Relaxed crystal structures

ZnPd2AuO6 (Cmmm), relaxed in r2SCAN:
{"group": "Cmmm", "cell": {"a": 7.046, "b": 9.934, "c": 3.263}, "sites": [["Zn", "2a", 0, 0, 0], ["Pd", "4f", 0.25, 0.25, 0.5], ["Au", "2b", 0.5, 0, 0], ["O", "4j", 0, 0.1479, 0.5], ["O", "8p", 0.2091, 0.37, 0]]}

ZnHf(BO3)2 (R-3), relaxed in r2SCAN:
{"group": "R-3", "cell": {"a": 4.753, "c": 15.071}, "sites": [["Zn", "3a", 0, 0, 0], ["Hf", "3b", 0, 0, 0.5], ["B", "6c", 0, 0, 0.2513], ["O", "18f", 0.2864, -0.0063, 0.2496]]}

ZnPdPt2O6 (Cmmm), relaxed in r2SCAN:
{"group": "Cmmm", "cell": {"a": 7.097, "b": 9.95, "c": 3.157}, "sites": [["Zn", "2a", 0, 0, 0], ["Pt", "4f", 0.25, 0.25, 0.5], ["Pd", "2b", 0.5, 0, 0], ["O", "4j", 0, 0.1494, 0.5], ["O", "8p", 0.2108, 0.3719, 0]]}

ZnBeSi2O6 (C222), relaxed in r2SCAN:
{"group": "C222", "cell": {"a": 5.18, "b": 8.832, "c": 5.383}, "sites": [["Zn", "2a", 0, 0, 0], ["Be", "2b", 0, 0.5, 0], ["Si", "4k", 0.25, 0.25, 0.3288], ["O", "8l", 0.2926, 0.101, 0.159], ["O", "4h", 0, 0.219, 0.5]]}

ZnBeSi2O6 (C222), relaxed in r2SCAN:
{"group": "C222", "cell": {"a": 4.423, "b": 11.628, "c": 4.061}, "sites": [["Zn", "2a", 0, 0, 0], ["Be", "2c", 0.5, 0, 0.5], ["Si", "4g", 0, 0.3315, 0], ["O", "8l", 0.3106, 0.0858, 0.2546], ["O", "4k", 0.25, 0.25, 0.8202]]}

ZnSiB2O6 (P2), relaxed in r2SCAN:
{"group": "P2", "cell": {"a": 4.973, "b": 4.966, "c": 4.916, "beta": 123.23}, "sites": [["Zn", "1a", 0, 0, 0], ["B", "1c", 0.5, 0.1097, 0], ["Si", "1d", 0.5, 0.4542, 0.5], ["B", "1b", 0, 0.7772, 0.5], ["O", "2e", 0.3988, 0.264, 0.1868], ["O", "2e", 0.7881, 0.9474, 0.2118], ["O", "2e", 0.1876, 0.6289, 0.4039]]}

ZnBeGe2O6 (C222), relaxed in r2SCAN:
{"group": "C222", "cell": {"a": 5.312, "b": 9.182, "c": 5.651}, "sites": [["Zn", "2a", 0, 0, 0], ["Be", "2b", 0, 0.5, 0], ["Ge", "4k", 0.25, 0.25, 0.3214], ["O", "8l", 0.2928, 0.0966, 0.1465], ["O", "4h", 0, 0.1991, 0.5]]}

ZnBeSi2O6 (C2), relaxed in r2SCAN:
{"group": "C2", "cell": {"a": 8.848, "b": 5.149, "c": 5.351, "beta": 89.1}, "sites": [["Zn", "2a", 0, 0.985, 0], ["Be", "2a", 0, 0.4841, 0], ["Si", "4c", 0.2513, 0.7552, 0.6701], ["O", "4c", 0.0996, 0.2765, 0.1604], ["O", "4c", 0.1026, 0.6915, 0.8387], ["O", "4c", 0.7791, 0.0335, 0.4606]]}
